Relaxed crystal structures

InTaSe2 (P-6m2), relaxed in PBEsol:
{"group": "P-6m2", "cell": {"a": 3.386, "c": 9.251}, "sites": [["In", "1a", 0, 0, 0], ["Ta", "1d", "1/3", "2/3", 0.5], ["Se", "2g", 0, 0, 0.3195]]}
